Relaxed point defects in Sr3B2O6 (R-3c)

Each is one defect in a periodic cell, named by the atoms that it adds and removes. Nearby atoms may have rearranged, and its site needn't be the most stable one. Unless it was free, the lattice is the bulk crystal's, which may come from another functional.

One B vacancy (B15O48Sr24, net moment 1 μB), relaxed in r2SCAN:
87
Lattice="0 10.4554 4.1779 9.0546 -15.6831 0 9.0546 15.6831 0" pbc="T T T"
B 9.167 -10.22 0.45
O 3.715 -3.77 0.621
O 12.97 -3.654 0.579
O 5.838 -2.657 0.572
B 4.461 -2.598 0.606
O 10.529 -10.375 0.705
O 8.533 -9.004 0.716
O 15.13 -2.56 0.747
B 13.727 -2.484 0.681
O 3.812 -1.354 0.682
O 13.076 -1.267 0.749
O 8.288 4.052 0.722
O 10.444 5.132 0.724
B 9.054 5.212 0.71
O 8.438 6.448 0.727
Sr 10.751 -7.898 1.037
Sr 15.376 0.104 1.01
Sr 10.358 2.584 1.047
Sr 1.028 2.692 1.012
Sr 15.303 5.292 1.016
Sr 10.658 7.705 0.954
Sr 5.884 10.514 0.956
Sr 10.663 13.151 1.021
Sr 5.807 -5.203 1.08
Sr 10.737 -2.459 1.129
Sr 6.109 -0.186 1.081
Sr 6.115 5.421 1.148
O 8.445 -1.276 1.187
O 16.889 1.9 1.178
O 12.974 6.553 1.314
B 9.046 -0.039 1.357
O 10.437 0.048 1.393
O 8.279 1.122 1.417
B 13.593 7.795 1.401
O 14.976 7.88 1.373
O 5.958 7.992 1.433
O 3.828 9.096 1.422
O 3.943 6.699 1.544
B 4.58 7.921 1.485
O 12.827 8.951 1.477
O 8.79 14.742 1.78
O 9.907 15.454 1.868
O 9.817 9.378 2.555
O 7.669 10.454 2.635
B 9.053 10.528 2.641
O 5.254 1.457 2.703
O 3.076 2.488 2.684
B 4.468 2.6 2.702
O 14.141 3.864 2.734
O 7.72 -5.351 2.815
O 9.74 -4.024 2.842
O 14.253 1.455 2.826
O 12.124 2.562 2.805
B 13.514 2.628 2.77
O 5.076 3.849 2.778
O 9.668 11.766 2.789
B 9.1 -5.254 2.876
O 9.872 -6.416 2.98
Sr 2.866 5.065 3.041
Sr 16.808 7.801 2.978
Sr 7.458 -2.743 3.06
Sr 12.29 -0.019 3.102
Sr 7.43 2.806 3.131
Sr 11.969 5.125 3.088
Sr 3.003 10.645 3.088
Sr 7.777 7.916 3.153
Sr 11.972 10.594 3.171
Sr 7.389 12.904 3.211
Sr 12.299 15.669 3.238
Sr 7.335 18.419 3.271
O 7.615 20.959 3.328
O 14.198 11.823 3.379
O 9.615 19.625 3.372
B 8.999 20.865 3.447
O 3.111 13.134 3.518
O 12.195 13.134 3.545
B 13.579 13.057 3.479
O 14.327 14.23 3.465
O 9.669 4.056 3.582
B 9.041 5.287 3.602
O 7.652 5.359 3.562
O 9.813 6.446 3.611
O 5.14 11.833 3.571
B 4.496 13.071 3.622
O 9.752 22.011 3.602
O 5.257 14.22 3.707
O 8.433 -0.807 4.172
